Relaxed structures from a DFT study of a Si dangling bond (backed by three Si, a centre of the Pb family) near the interface of nitrided SiO2 on Si(001)

They can include metastable forms and reference structures, such as a clean host or a free molecule. Learned potentials proposed many of the starting structures, and made any amorphous part.

A periodic cell (H9N18O158Si338, charge -1), relaxed in HSE06:
523
Lattice="12.1738 12.1738 0 -12.1738 12.1738 0 0.1774 0.0424 29.7856" pbc="T T T"
O 0.736 5.748 0.163
O -7.297 9.832 0.191
O 4.877 9.831 0.187
O 0.738 17.921 0.16
Si -1.47 11.731 0.345
Si 10.702 11.729 0.346
O -4.957 14.763 0.339
O 7.215 14.763 0.337
Si -10.561 12.467 0.383
Si 1.615 12.469 0.378
Si 4.021 5.372 0.58
Si -1.405 7.878 0.619
Si -5.804 10.361 0.629
Si 6.369 10.36 0.625
Si -3.41 15.219 0.577
Si 8.763 15.219 0.577
Si 4.021 17.547 0.579
Si -1.405 20.053 0.616
O 1.285 3.394 0.666
Si -8.747 9.271 0.734
Si 3.426 9.27 0.729
Si -6.391 14.087 0.687
Si 5.78 14.086 0.681
O 1.287 15.568 0.663
Si -3.676 19.162 0.749
Si -3.675 6.986 0.751
Si 0.071 6.333 1.582
Si 0.071 18.508 1.579
Si 1.409 2.2 1.776
Si -1.23 9.88 1.82
Si -2.38 13.432 1.752
Si 9.793 13.432 1.752
Si 1.41 14.374 1.773
Si -1.231 22.053 1.822
Si -3.561 4.957 1.91
Si 3.753 7.286 1.893
Si -4.822 8.637 1.917
Si 7.351 8.638 1.916
Si -7.318 15.833 1.926
Si 4.855 15.833 1.923
Si -3.561 17.133 1.908
Si 3.754 19.459 1.895
Si -9.752 10.931 1.971
Si 2.422 10.931 1.966
Si -6.07 12.206 2.019
Si 6.102 12.206 2.015
Si -0.534 1.838 3.122
Si -1.614 5.438 3.11
Si 1.836 6.755 3.141
Si -0.533 14.014 3.121
Si -1.614 17.614 3.108
Si 1.836 18.928 3.14
Si -4.146 12.787 3.231
Si 8.026 12.787 3.23
Si -5.435 16.495 3.216
Si 6.737 16.494 3.216
Si -6.616 7.913 3.256
Si 5.558 7.915 3.255
Si -3.006 9.284 3.255
Si 9.166 9.284 3.255
Si 0.598 10.302 3.253
Si -7.936 11.638 3.311
Si 4.237 11.638 3.308
Si -9.094 15.139 3.27
Si 3.08 15.14 3.269
Si 0.597 22.475 3.256
Si 0.036 0.021 4.543
Si -1.118 3.647 4.539
Si 2.429 4.882 4.499
Si -2.318 7.328 4.456
Si 0.036 12.196 4.541
Si -4.795 14.646 4.547
Si 7.377 14.645 4.546
Si -1.118 15.823 4.538
Si 2.43 17.057 4.499
Si -2.318 19.502 4.456
Si -6.027 6.103 4.615
Si 1.25 8.507 4.597
Si -7.277 9.756 4.578
Si 4.897 9.757 4.577
Si -6.026 18.278 4.614
Si 1.25 20.68 4.599
Si -3.596 11.025 4.671
Si 8.577 11.025 4.671
Si -8.474 13.414 4.703
Si 3.7 13.414 4.701
Si -2.968 3.078 5.901
Si 0.663 4.276 5.925
Si 4.269 5.487 5.891
Si -4.147 6.722 5.878
Si -0.574 7.918 5.929
Si -9.088 9.131 5.937
Si 3.086 9.132 5.935
Si -5.453 10.377 5.948
Si 6.721 10.378 5.948
Si -2.967 15.254 5.902
Si 0.662 16.452 5.925
Si 4.268 17.662 5.893
Si -4.147 18.896 5.879
Si -0.575 20.092 5.93
Si -1.744 11.611 5.97
Si 10.428 11.609 5.97
Si -10.338 12.791 5.966
Si 1.835 12.793 5.964
Si -6.6 14.03 5.959
Si 5.572 14.032 5.96
Si 1.26 2.467 7.301
Si -3.574 4.907 7.269
Si 0.044 6.101 7.284
Si 3.691 7.301 7.282
Si -4.801 8.532 7.261
Si 7.374 8.534 7.261
Si -1.156 9.751 7.294
Si -9.703 10.953 7.295
Si 2.47 10.956 7.291
Si -6.034 12.194 7.315
Si 6.14 12.195 7.314
Si -2.369 13.442 7.294
Si 9.804 13.44 7.293
Si 1.26 14.642 7.301
Si -7.259 15.862 7.281
Si 4.914 15.863 7.284
Si -3.572 17.082 7.271
Si 0.045 18.275 7.286
Si 3.689 19.474 7.286
Si -1.155 21.925 7.296
Si -6.637 7.913 8.623
Si 5.537 7.913 8.62
Si -2.994 9.149 8.64
Si 9.182 9.148 8.642
Si -7.874 11.577 8.646
Si 4.296 11.581 8.643
Si -4.19 12.802 8.642
Si 7.984 12.8 8.643
Si -5.424 16.486 8.624
Si 6.751 16.487 8.626
Si -0.557 1.867 8.662
Si 3.094 3.068 8.65
Si -1.768 5.513 8.652
Si 1.869 6.706 8.652
Si 0.668 10.337 8.662
Si -0.557 14.046 8.664
Si 3.09 15.247 8.653
Si -1.766 17.69 8.655
Si 1.867 18.882 8.657
Si 0.668 22.508 8.665
Si -1.147 3.703 10.007
Si 2.505 4.9 10.026
Si -6.028 6.12 10.023
Si 6.15 6.121 10.019
Si -2.391 7.333 10.02
Si 1.259 8.512 10.035
Si -7.275 9.732 9.989
Si 4.899 9.736 9.982
Si -3.598 10.969 9.998
Si 8.58 10.969 9.999
Si -12.113 12.185 9.981
Si 0.061 12.188 9.979
Si -8.49 13.404 9.991
Si 3.682 13.407 9.989
Si -4.805 14.644 9.963
Si 7.367 14.642 9.964
Si -1.143 15.882 10.012
Si 2.501 17.077 10.032
Si -2.385 19.509 10.026
Si 1.256 20.686 10.043
Si -2.983 3.092 11.324
Si -5.445 10.345 11.328
Si 6.728 10.344 11.321
Si -1.752 11.571 11.33
Si 10.426 11.563 11.336
Si -6.644 14.028 11.294
Si 5.526 14.03 11.295
Si -2.984 15.278 11.323
Si 0.681 4.285 11.379
Si 4.326 5.542 11.4
Si -4.206 6.72 11.397
Si -0.577 7.929 11.4
Si 3.085 9.126 11.386
Si -10.301 12.773 11.362
Si 1.869 12.783 11.363
Si 0.676 16.473 11.392
Si 4.322 17.721 11.406
Si -4.204 18.892 11.394
Si -0.576 20.107 11.416
Si 3.085 21.299 11.393
Si -6.094 12.183 12.627
Si 6.082 12.183 12.62
Si -2.334 13.439 12.61
Si 9.841 13.43 12.615
Si 1.31 2.44 12.705
Si -3.591 4.873 12.742
Si 0.04 6.092 12.75
Si -4.842 8.553 12.741
Si 7.341 8.556 12.728
Si -1.179 9.776 12.749
Si -9.76 10.933 12.745
Si 2.423 10.94 12.737
Si 1.309 14.623 12.71
Si -7.184 15.852 12.672
Si 4.981 15.853 12.674
Si 3.712 7.359 12.82
Si -3.574 17.058 12.75
Si 0.04 18.275 12.775
Si 3.695 19.53 12.831
Si -1.174 21.954 12.77
Si -4.212 12.836 13.838
Si 7.96 12.828 13.84
Si -0.52 1.802 14.034
Si -7.907 11.554 14.023
Si 4.273 11.554 14.021
Si -0.532 14.001 14.032
Si -8.984 15.229 14.002
Si 3.185 15.237 14.014
Si -1.76 5.415 14.121
Si 1.826 6.735 14.133
Si -3.017 9.182 14.085
Si 9.156 9.165 14.089
Si -5.398 16.43 14.102
Si 6.766 16.425 14.108
Si -6.618 7.983 14.19
Si 5.573 7.978 14.182
Si 0.61 10.353 14.178
Si -1.769 17.634 14.155
Si 1.813 18.94 14.17
Si 0.622 22.505 14.208
Si 2.527 4.843 15.349
Si -3.647 11.132 15.287
Si 8.532 11.116 15.276
Si -4.761 14.533 15.342
Si 7.412 14.528 15.341
Si -2.391 7.292 15.366
Si -8.419 13.399 15.36
Si 3.761 13.397 15.358
Si 2.509 17.027 15.356
Si -2.33 19.529 15.431
Si -1.134 3.555 15.472
Si -7.238 9.88 15.545
Si 4.965 9.88 15.534
Si 0.009 12.225 15.504
Si 12.192 12.209 15.521
Si -1.132 15.755 15.479
Si -5.99 18.231 15.487
Si 6.151 18.225 15.487
Si 1.181 8.526 15.584
Si 1.095 20.686 15.662
Si -6.416 13.448 16.593
Si 5.761 13.441 16.595
Si 0.879 3.864 16.683
Si 4.18 5.827 16.7
Si -4.254 6.976 16.711
Si -5.559 11.215 16.667
Si 6.631 11.213 16.669
Si -2.06 12.179 16.67
Si 10.114 12.151 16.661
Si -10.305 13.091 16.727
Si 1.868 13.078 16.709
Si -2.805 14.584 16.653
Si 9.368 14.559 16.653
Si 0.88 16.031 16.698
Si 4.152 18.008 16.717
Si -4.223 19.172 16.711
Si 3.191 8.894 16.791
Si 3.144 21.069 16.801
Si -0.8 8.085 16.869
H -1.381 9.457 16.923
Si -0.912 20.543 16.93
O 3.709 7.361 17
O -4.941 8.485 17.005
O 7.217 8.487 17.011
O 3.707 19.548 17.015
O 1.393 14.559 17.241
O 1.395 2.408 17.254
O 0.717 4.885 17.942
O 2.329 12.139 17.976
O -9.803 12.176 17.995
H -6.591 14.007 17.959
H 5.579 14.004 17.959
O 0.745 17.003 17.984
O -3.148 15.373 18.092
O 9.026 15.373 18.084
O 4.23 5.172 18.196
N -2.206 11.35 18.223
N 9.948 11.362 18.215
O 4.216 17.353 18.213
N -4.981 10.806 18.328
N 7.182 10.806 18.333
N -9.152 9.509 18.448
N 3.008 9.485 18.436
O 0.418 10.468 18.378
O 0.454 22.702 18.379
Si -5.132 9.105 18.506
Si 7.037 9.103 18.513
Si -10.194 10.83 18.821
Si 1.958 10.796 18.804
Si -3.76 6.69 19.004
O -6.594 8.749 19.048
O 5.563 8.753 19.04
Si -3.761 18.86 19.006
Si -3.696 11.669 19.072
Si 8.472 11.673 19.071
Si -0.987 22.691 19.126
Si -0.985 7.466 19.222
Si -0.978 10.577 19.19
Si -0.982 19.638 19.161
O -3.976 13.266 19.279
O 8.173 13.272 19.275
O -4.03 8.284 19.388
O 8.118 8.275 19.407
Si 0.838 5.223 19.513
Si -3.788 14.869 19.494
Si 8.379 14.869 19.483
Si 0.838 17.399 19.54
O -5.028 18.01 19.532
O -5.018 5.851 19.551
Si 4.067 8.738 19.603
Si -8.099 8.752 19.607
Si 3.811 5.59 19.71
N -2.222 6.206 19.657
O 0.426 6.789 19.698
Si 3.804 17.778 19.728
N -2.233 18.368 19.659
O 0.422 18.96 19.691
O 3.713 7.19 19.93
O -5.264 15.458 19.869
O 6.91 15.474 19.862
O 3.721 19.379 19.939
N -1.21 9.017 20.037
N -1.203 21.168 20.038
O 2.34 4.983 20.052
O 2.341 17.172 20.092
O -0.29 4.344 20.271
O 11.332 11.649 20.327
O -0.291 16.526 20.307
O -10.168 11.079 20.416
O 1.979 11.051 20.399
O -0.833 11.699 20.373
Si -5.628 16.902 20.524
Si 6.546 16.909 20.532
O -3.409 11.148 20.585
O 8.748 11.156 20.585
Si -1.807 4.793 20.681
O 4.946 4.917 20.652
Si -1.813 16.984 20.69
O 4.95 17.105 20.662
N -2.782 3.3 20.774
N -2.783 15.474 20.786
O -8.128 9.618 20.985
O 4.024 9.606 20.978
Si -2.088 11.675 21.397
Si 10.101 11.656 21.365
Si -9.249 10.586 21.643
Si 2.907 10.578 21.633
Si -1.448 9.021 21.771
Si -1.431 21.187 21.761
O -4.855 17.156 21.93
O 7.325 17.154 21.936
O 9.864 13.066 22.027
O -2.352 13.069 22.066
O -1.676 5.324 22.23
O -2.755 8.2 22.241
O -1.698 17.504 22.246
O -2.735 20.363 22.248
O -8.683 11.938 22.321
O 3.474 11.931 22.305
Si -2.858 14.573 22.294
Si 9.327 14.552 22.275
O -1.699 10.501 22.408
O 10.477 10.495 22.397
O -0.15 8.482 22.579
O -0.136 20.658 22.587
O 2.137 9.725 22.755
O 2.156 21.902 22.763
O -4.311 14.404 23.039
O 7.871 14.374 23.012
O -6.324 12.694 23.087
O 5.839 12.681 23.07
O -1.783 2.991 23.313
O -1.778 15.168 23.323
Si -5.129 5.639 23.381
Si -5.128 17.817 23.376
Si -1.186 4.47 23.519
O 5.448 5.538 23.471
O -4.724 7.197 23.544
Si -1.188 16.652 23.526
O 5.448 17.72 23.469
O -4.729 19.376 23.532
O 0.421 4.432 23.623
Si 0.924 9.118 23.608
Si -7.855 12.49 23.573
Si 4.308 12.483 23.558
O 0.42 16.618 23.623
Si 0.935 21.299 23.609
Si -3.43 8.167 23.721
Si -3.424 20.334 23.716
O 2.897 5.248 24.012
Si -5.181 13.407 23.988
Si 6.989 13.391 23.968
O 2.898 17.428 24.009
O -8.321 13.936 24.172
O 3.846 13.929 24.159
O -3.799 9.641 24.317
O 8.384 9.633 24.317
O -4.396 4.763 24.532
O -4.389 16.947 24.528
Si 4.375 5.433 24.638
O 1.395 7.923 24.588
O 0.353 10.282 24.561
O -4.266 12.242 24.584
O 7.899 12.228 24.574
Si 4.374 17.608 24.636
O 1.406 20.109 24.598
O 0.362 22.466 24.56
Si 1.574 4.647 24.721
H -2.498 7.543 24.653
O 4.174 11.389 24.745
Si 1.574 16.829 24.719
H -2.511 19.7 24.661
O -7.986 11.395 24.759
O -1.819 5.015 24.898
O -1.813 17.187 24.913
O -1.902 11.432 25.094
O 10.273 11.439 25.09
Si -3.457 10.987 25.165
Si 8.721 10.983 25.159
O -5.987 14.137 25.233
O 6.184 14.132 25.208
Si -7.543 14.634 25.441
Si 4.629 14.629 25.425
O 4.528 6.786 25.51
O 4.664 16.249 25.469
O -7.511 16.255 25.483
O 4.531 18.955 25.516
O 1.889 3.309 25.561
Si -3.212 4.629 25.634
O 1.89 15.488 25.555
Si -3.213 16.806 25.637
Si -0.528 10.908 25.744
Si -0.526 23.086 25.739
O 1.105 5.666 25.86
O -6.814 9.386 25.924
O 5.357 9.388 25.915
O 1.113 17.846 25.862
Si 0.883 7.234 25.957
Si 0.887 19.414 25.96
O -0.686 7.419 26.247
Si -7.809 10.656 26.165
Si 4.36 10.656 26.154
O -0.683 19.594 26.247
O -3.135 15.317 26.27
O 9.046 15.317 26.27
Si -6.917 7.857 26.485
Si 5.257 7.86 26.478
O -11.849 12.046 26.505
O 0.325 12.043 26.503
O -9.189 10.011 26.73
O 2.981 10.011 26.724
O -3.818 10.769 26.725
O 8.359 10.77 26.72
O -3.476 5.65 26.836
O -5.448 7.357 26.848
O 6.726 7.361 26.842
O -3.483 17.821 26.842
O -0.921 9.859 26.901
N -8.393 14.232 26.91
N 3.781 14.23 26.898
O -0.924 22.036 26.893
Si 2.291 2.935 27.085
Si 2.293 15.111 27.077
O 1.679 7.805 27.226
O 1.677 19.981 27.235
O -2.967 8.183 27.264
Si -1.371 8.389 27.334
O -7.33 11.756 27.271
O 4.84 11.757 27.258
O -2.966 20.357 27.263
Si -1.37 20.566 27.331
Si -4.029 6.995 27.502
O -1.374 13.686 27.492
O 10.8 13.685 27.498
Si -4.031 19.172 27.501
Si -2.783 14.448 27.599
Si 9.392 14.447 27.6
O 1.159 2.008 27.722
Si 2.858 8.745 27.735
O 1.159 14.183 27.713
Si 2.859 20.919 27.741
Si 0.063 0.846 27.771
O 4.274 7.946 27.764
Si 0.063 13.022 27.767
H -4.903 13.52 27.798
H 7.271 13.52 27.797
O 4.273 20.117 27.77
N -3.939 13.225 27.869
N 8.235 13.225 27.868
O 2.328 4.233 28.078
Si -3.728 11.554 28.138
Si 8.447 11.552 28.134
Si -7.966 13.034 28.064
Si 4.208 13.035 28.054
O 2.332 16.404 28.075
O -0.848 8.089 28.818
O -0.848 20.271 28.816
O -2.649 3.315 28.853
O -2.304 11.341 28.907
O 9.868 11.34 28.907
O -2.646 15.487 28.853
O -9.226 12.613 28.992
O 2.949 12.615 28.986
O -6.83 13.664 29.028
O 5.344 13.664 29.02
O -4.208 6.763 29.076
O -4.862 10.858 29.056
O 7.31 10.857 29.051
O -4.215 18.945 29.075
H 5.099 5.617 29.202
O 2.568 9.186 29.247
H 5.101 17.793 29.202
O 2.569 21.362 29.252
N 0.212 0.118 29.358
N 0.213 12.296 29.354
Si 2.081 4.684 29.633
Si 2.083 16.858 29.629
